Relaxed structures from a DFT study of Al(C2H5)Cl2 adsorbed on Al-terminated Al3Ta(110)

They can include metastable forms and reference structures, such as a clean host or a free molecule. Learned potentials proposed many of the starting structures, and made any amorphous part.

A slab (Al67C2Cl2H5Ta18), relaxed in rev-vdW-DF2 with the first 48 atoms held:
94
Lattice="10.8783 0 0 -2.7196 12.8247 0 0 0 27.5" pbc="T T F"
Al 1.36 2.138 6
Al 4.079 2.138 6
Al 6.799 2.138 6
Al 9.518 2.138 6
Al -1.36 6.412 6
Al 1.36 6.412 6
Al 4.079 6.412 6
Al 6.799 6.412 6
Al -1.36 10.687 6
Al 1.36 10.687 6
Al 4.079 10.687 6
Al 6.799 10.687 6
Al 0 0 7.36
Ta 2.72 0 7.36
Al 5.439 0 7.36
Ta 8.159 0 7.36
Ta 0 4.275 7.36
Al 2.72 4.275 7.36
Ta 5.439 4.275 7.36
Al 8.159 4.275 7.36
Al 0 8.55 7.36
Ta 2.72 8.55 7.36
Al 5.439 8.55 7.36
Ta 8.159 8.55 7.36
Al 1.36 2.138 8.72
Al 4.079 2.138 8.72
Al 6.799 2.138 8.72
Al 9.518 2.138 8.72
Al -1.36 6.412 8.72
Al 1.36 6.412 8.72
Al 4.079 6.412 8.72
Al 6.799 6.412 8.72
Al -1.36 10.687 8.72
Al 1.36 10.687 8.72
Al 4.079 10.687 8.72
Al 6.799 10.687 8.72
Ta 0 0 10.079
Al 2.72 0 10.079
Ta 5.439 0 10.079
Al 8.159 0 10.079
Al 0 4.275 10.079
Ta 2.72 4.275 10.079
Al 5.439 4.275 10.079
Ta 8.159 4.275 10.079
Ta 0 8.55 10.079
Al 2.72 8.55 10.079
Ta 5.439 8.55 10.079
Al 8.159 8.55 10.079
Al 1.359 2.14 11.416
Al 4.079 2.133 11.419
Al 6.798 2.136 11.412
Al 9.517 2.14 11.411
Al -1.356 6.41 11.397
Al 1.36 6.417 11.434
Al 4.078 6.415 11.388
Al 6.801 6.409 11.413
Al -1.355 10.691 11.405
Al 1.36 10.684 11.435
Al 4.078 10.684 11.383
Al 6.802 10.691 11.402
Ta 8.158 0.001 12.784
Ta -0.009 4.288 12.782
Ta 5.437 4.27 12.787
Ta 8.169 8.552 12.777
Ta -0.007 12.814 12.786
Ta 2.739 8.551 12.851
Al -0.003 0.017 12.997
Al 2.711 4.279 13.029
Al 8.15 4.263 12.997
Al 5.472 8.547 12.965
Al 0.008 8.551 13.007
Al 2.71 12.815 13.02
Al 4.123 6.393 13.989
Al 9.488 6.396 14.015
Al -1.383 10.701 14.027
Al 4.124 10.706 13.977
Al 6.816 10.696 14.034
Al 1.358 2.139 14.057
Al 4.07 2.127 14.059
Al 6.797 2.132 14.053
Al 9.524 2.15 14.05
Al 6.809 6.41 14.053
Al 1.32 6.377 14.155
Al 1.327 10.72 14.163
Al 2.773 8.519 15.655
H 5.985 9.091 16.268
Cl 1.294 6.81 16.462
Cl 1.516 10.374 16.492
H 4.469 7.241 17.072
C 4.124 8.292 17.094
C 5.329 9.235 17.144
H 5.021 10.294 17.16
H 3.533 8.379 18.025
H 5.953 9.068 18.038

A slab (Al67C2Cl2H5Ta18), relaxed in rev-vdW-DF2 with the first 48 atoms held:
94
Lattice="10.8783 0 0 -2.7196 12.8247 0 0 0 27.5" pbc="T T F"
Al 1.36 2.138 6
Al 4.079 2.138 6
Al 6.799 2.138 6
Al 9.518 2.138 6
Al -1.36 6.412 6
Al 1.36 6.412 6
Al 4.079 6.412 6
Al 6.799 6.412 6
Al -1.36 10.687 6
Al 1.36 10.687 6
Al 4.079 10.687 6
Al 6.799 10.687 6
Al 0 0 7.36
Ta 2.72 0 7.36
Al 5.439 0 7.36
Ta 8.159 0 7.36
Ta 0 4.275 7.36
Al 2.72 4.275 7.36
Ta 5.439 4.275 7.36
Al 8.159 4.275 7.36
Al 0 8.55 7.36
Ta 2.72 8.55 7.36
Al 5.439 8.55 7.36
Ta 8.159 8.55 7.36
Al 1.36 2.138 8.72
Al 4.079 2.138 8.72
Al 6.799 2.138 8.72
Al 9.518 2.138 8.72
Al -1.36 6.412 8.72
Al 1.36 6.412 8.72
Al 4.079 6.412 8.72
Al 6.799 6.412 8.72
Al -1.36 10.687 8.72
Al 1.36 10.687 8.72
Al 4.079 10.687 8.72
Al 6.799 10.687 8.72
Ta 0 0 10.079
Al 2.72 0 10.079
Ta 5.439 0 10.079
Al 8.159 0 10.079
Al 0 4.275 10.079
Ta 2.72 4.275 10.079
Al 5.439 4.275 10.079
Ta 8.159 4.275 10.079
Ta 0 8.55 10.079
Al 2.72 8.55 10.079
Ta 5.439 8.55 10.079
Al 8.159 8.55 10.079
Al 1.359 2.136 11.412
Al 4.078 2.14 11.412
Al 6.797 2.14 11.416
Al 9.518 2.133 11.419
Al -1.361 6.415 11.383
Al 1.362 6.41 11.411
Al 4.083 6.41 11.401
Al 6.799 6.415 11.434
Al -1.362 10.685 11.383
Al 1.363 10.691 11.409
Al 4.085 10.69 11.401
Al 6.799 10.683 11.433
Ta 2.718 0.004 12.785
Ta -0.003 4.272 12.787
Ta 5.43 4.287 12.784
Ta 8.177 8.55 12.843
Ta 2.73 8.551 12.779
Ta 5.431 12.811 12.786
Al 5.433 0.014 12.999
Al 2.712 4.265 12.996
Al 8.149 4.279 13.026
Al 5.447 8.549 13.007
Al 0.031 8.55 12.965
Al 8.148 12.816 13.023
Al -1.318 6.395 13.978
Al 1.371 6.411 14.048
Al 4.053 6.396 14.022
Al -1.316 10.706 13.978
Al 1.37 10.69 14.046
Al 4.051 10.702 14.022
Al 1.355 2.134 14.052
Al 6.798 2.137 14.057
Al 9.508 2.128 14.06
Al 4.085 2.15 14.05
Al 6.763 6.381 14.158
Al 6.765 10.716 14.157
Al 8.22 8.551 15.645
Cl 6.875 6.769 16.484
Cl 6.862 10.328 16.481
H -0.508 7.712 16.741
H -0.554 9.467 16.757
C -1.171 8.57 16.961
C -1.588 8.546 18.437
H 8.718 7.637 18.678
H 8.656 9.408 18.692
H -0.715 8.572 19.109

A slab (Al67C2Cl2H5Ta18), relaxed in rev-vdW-DF2 with the first 48 atoms held:
94
Lattice="10.8783 0 0 -2.7196 12.8247 0 0 0 27.5" pbc="T T F"
Al 1.36 2.138 6
Al 4.079 2.138 6
Al 6.799 2.138 6
Al 9.518 2.138 6
Al -1.36 6.412 6
Al 1.36 6.412 6
Al 4.079 6.412 6
Al 6.799 6.412 6
Al -1.36 10.687 6
Al 1.36 10.687 6
Al 4.079 10.687 6
Al 6.799 10.687 6
Al 0 0 7.36
Ta 2.72 0 7.36
Al 5.439 0 7.36
Ta 8.159 0 7.36
Ta 0 4.275 7.36
Al 2.72 4.275 7.36
Ta 5.439 4.275 7.36
Al 8.159 4.275 7.36
Al 0 8.55 7.36
Ta 2.72 8.55 7.36
Al 5.439 8.55 7.36
Ta 8.159 8.55 7.36
Al 1.36 2.138 8.72
Al 4.079 2.138 8.72
Al 6.799 2.138 8.72
Al 9.518 2.138 8.72
Al -1.36 6.412 8.72
Al 1.36 6.412 8.72
Al 4.079 6.412 8.72
Al 6.799 6.412 8.72
Al -1.36 10.687 8.72
Al 1.36 10.687 8.72
Al 4.079 10.687 8.72
Al 6.799 10.687 8.72
Ta 0 0 10.079
Al 2.72 0 10.079
Ta 5.439 0 10.079
Al 8.159 0 10.079
Al 0 4.275 10.079
Ta 2.72 4.275 10.079
Al 5.439 4.275 10.079
Ta 8.159 4.275 10.079
Ta 0 8.55 10.079
Al 2.72 8.55 10.079
Ta 5.439 8.55 10.079
Al 8.159 8.55 10.079
Al 1.356 2.14 11.402
Al 4.077 2.139 11.411
Al 6.8 2.134 11.383
Al 9.518 2.135 11.435
Al -1.359 6.41 11.416
Al 1.361 6.409 11.412
Al 4.08 6.413 11.412
Al 6.799 6.417 11.419
Al -1.365 10.685 11.402
Al 1.356 10.684 11.409
Al 4.082 10.69 11.384
Al 6.799 10.691 11.434
Ta 2.709 -0.001 12.78
Ta 8.139 0 12.838
Ta 0.007 4.263 12.786
Ta 5.441 4.279 12.786
Ta 2.72 8.545 12.784
Ta 8.166 8.563 12.788
Al 5.408 -0.001 12.961
Al 10.869 0.001 13.006
Al 2.726 4.284 12.996
Al 8.167 4.268 13.027
Al 0.005 8.535 13
Al 5.448 8.56 13.025
Al 1.382 2.152 14.024
Al 6.753 2.154 13.978
Al -1.333 10.673 14.022
Al 1.348 10.684 14.049
Al 4.032 10.668 13.979
Al 4.066 2.139 14.05
Al 1.353 6.4 14.051
Al 4.082 6.416 14.053
Al 6.806 6.422 14.06
Al 9.517 6.412 14.057
Al 9.55 2.164 14.163
Al 6.83 10.662 14.158
Al 5.335 12.816 15.643
H 5.606 0.184 16.292
Cl 9.404 1.779 16.486
Cl 6.746 11.08 16.479
C 3.788 12.785 16.896
H 3.445 10.614 17.034
H 6.621 0.813 17.589
C 3.56 11.492 17.694
H 2.65 11.549 18.313
H 4.404 11.274 18.364

A slab (Al67C2Cl2H5Ta18), relaxed in rev-vdW-DF2 with the first 48 atoms held:
94
Lattice="10.8783 0 0 -2.7196 12.8247 0 0 0 27.5" pbc="T T F"
Al 1.36 2.138 6
Al 4.079 2.138 6
Al 6.799 2.138 6
Al 9.518 2.138 6
Al -1.36 6.412 6
Al 1.36 6.412 6
Al 4.079 6.412 6
Al 6.799 6.412 6
Al -1.36 10.687 6
Al 1.36 10.687 6
Al 4.079 10.687 6
Al 6.799 10.687 6
Al 0 0 7.36
Ta 2.72 0 7.36
Al 5.439 0 7.36
Ta 8.159 0 7.36
Ta 0 4.275 7.36
Al 2.72 4.275 7.36
Ta 5.439 4.275 7.36
Al 8.159 4.275 7.36
Al 0 8.55 7.36
Ta 2.72 8.55 7.36
Al 5.439 8.55 7.36
Ta 8.159 8.55 7.36
Al 1.36 2.138 8.72
Al 4.079 2.138 8.72
Al 6.799 2.138 8.72
Al 9.518 2.138 8.72
Al -1.36 6.412 8.72
Al 1.36 6.412 8.72
Al 4.079 6.412 8.72
Al 6.799 6.412 8.72
Al -1.36 10.687 8.72
Al 1.36 10.687 8.72
Al 4.079 10.687 8.72
Al 6.799 10.687 8.72
Ta 0 0 10.079
Al 2.72 0 10.079
Ta 5.439 0 10.079
Al 8.159 0 10.079
Al 0 4.275 10.079
Ta 2.72 4.275 10.079
Al 5.439 4.275 10.079
Ta 8.159 4.275 10.079
Ta 0 8.55 10.079
Al 2.72 8.55 10.079
Ta 5.439 8.55 10.079
Al 8.159 8.55 10.079
Al 1.36 2.141 11.434
Al 4.074 2.135 11.402
Al 6.796 2.134 11.409
Al 9.52 2.14 11.383
Al -1.359 6.41 11.382
Al 1.36 6.41 11.435
Al 4.075 6.415 11.401
Al 6.796 6.415 11.411
Al -1.359 10.692 11.419
Al 1.361 10.685 11.416
Al 4.081 10.684 11.412
Al 6.8 10.688 11.412
Ta 2.727 0.012 12.787
Ta -0.019 4.275 12.843
Ta 5.429 4.274 12.779
Ta 2.728 8.538 12.785
Ta 8.161 8.553 12.787
Ta 5.44 12.821 12.785
Al 0.009 0.009 13.023
Al 2.711 4.276 13.007
Al 8.127 4.275 12.965
Al 0.009 8.546 13.027
Al 5.446 8.56 12.997
Al 2.725 12.811 12.999
Al 4.105 2.123 14.023
Al 6.786 2.135 14.047
Al 9.472 2.12 13.979
Al 4.105 6.428 14.021
Al 6.787 6.414 14.049
Al 9.476 6.43 13.977
Al -1.351 10.697 14.06
Al 1.36 10.687 14.057
Al 4.073 10.675 14.051
Al 6.802 10.691 14.053
Al 1.392 2.109 14.158
Al 1.395 6.445 14.159
Al -0.068 4.281 15.642
Cl 1.264 2.491 16.485
Cl 1.309 6.045 16.483
H 8.562 3.601 16.672
H 8.822 5.332 16.819
C 9.322 4.353 16.956
C 9.721 4.178 18.426
H 10.166 3.188 18.607
H -0.416 4.929 18.737
H 8.854 4.276 19.1

A slab (Al67C2Cl2H5Ta18), relaxed in rev-vdW-DF2 with the first 48 atoms held:
94
Lattice="10.8783 0 0 -2.7196 12.8247 0 0 0 27.5" pbc="T T F"
Al 1.36 2.138 6
Al 4.079 2.138 6
Al 6.799 2.138 6
Al 9.518 2.138 6
Al -1.36 6.412 6
Al 1.36 6.412 6
Al 4.079 6.412 6
Al 6.799 6.412 6
Al -1.36 10.687 6
Al 1.36 10.687 6
Al 4.079 10.687 6
Al 6.799 10.687 6
Al 0 0 7.36
Ta 2.72 0 7.36
Al 5.439 0 7.36
Ta 8.159 0 7.36
Ta 0 4.275 7.36
Al 2.72 4.275 7.36
Ta 5.439 4.275 7.36
Al 8.159 4.275 7.36
Al 0 8.55 7.36
Ta 2.72 8.55 7.36
Al 5.439 8.55 7.36
Ta 8.159 8.55 7.36
Al 1.36 2.138 8.72
Al 4.079 2.138 8.72
Al 6.799 2.138 8.72
Al 9.518 2.138 8.72
Al -1.36 6.412 8.72
Al 1.36 6.412 8.72
Al 4.079 6.412 8.72
Al 6.799 6.412 8.72
Al -1.36 10.687 8.72
Al 1.36 10.687 8.72
Al 4.079 10.687 8.72
Al 6.799 10.687 8.72
Ta 0 0 10.079
Al 2.72 0 10.079
Ta 5.439 0 10.079
Al 8.159 0 10.079
Al 0 4.275 10.079
Ta 2.72 4.275 10.079
Al 5.439 4.275 10.079
Ta 8.159 4.275 10.079
Ta 0 8.55 10.079
Al 2.72 8.55 10.079
Ta 5.439 8.55 10.079
Al 8.159 8.55 10.079
Al 1.358 2.14 11.383
Al 4.082 2.135 11.412
Al 6.803 2.135 11.401
Al 9.518 2.14 11.435
Al -1.36 6.409 11.434
Al 1.358 6.409 11.383
Al 4.083 6.416 11.409
Al 6.804 6.415 11.403
Al -1.36 10.683 11.419
Al 1.359 10.686 11.412
Al 4.078 10.691 11.412
Al 6.798 10.69 11.416
Ta 8.151 0.012 12.786
Ta 0.019 4.275 12.838
Ta 5.449 4.276 12.78
Ta 8.152 8.537 12.788
Ta 2.719 8.554 12.784
Ta -0.001 12.821 12.786
Al 10.87 0.006 13.029
Al 2.751 4.274 12.96
Al 8.168 4.275 13.006
Al -0.01 8.539 13.023
Al 5.434 8.564 13
Al 2.713 12.815 12.997
Al 1.405 2.12 13.979
Al 6.774 2.122 14.022
Al 1.407 6.43 13.979
Al 4.092 6.415 14.049
Al 6.774 6.426 14.024
Al 4.091 2.136 14.052
Al -1.368 10.678 14.06
Al 1.356 10.684 14.053
Al 4.085 10.7 14.051
Al 6.8 10.688 14.057
Al 9.485 2.111 14.159
Al 9.488 6.438 14.162
Al 0.104 4.267 15.641
H 2.559 4.442 16.284
Cl 9.579 2.528 16.48
Cl -1.252 6.052 16.485
C 1.654 4.25 16.894
H 1.971 2.081 17.098
H 1.552 5.125 17.561
C 1.862 2.979 17.731
H 1.013 2.792 18.404
H 2.77 3.046 18.353
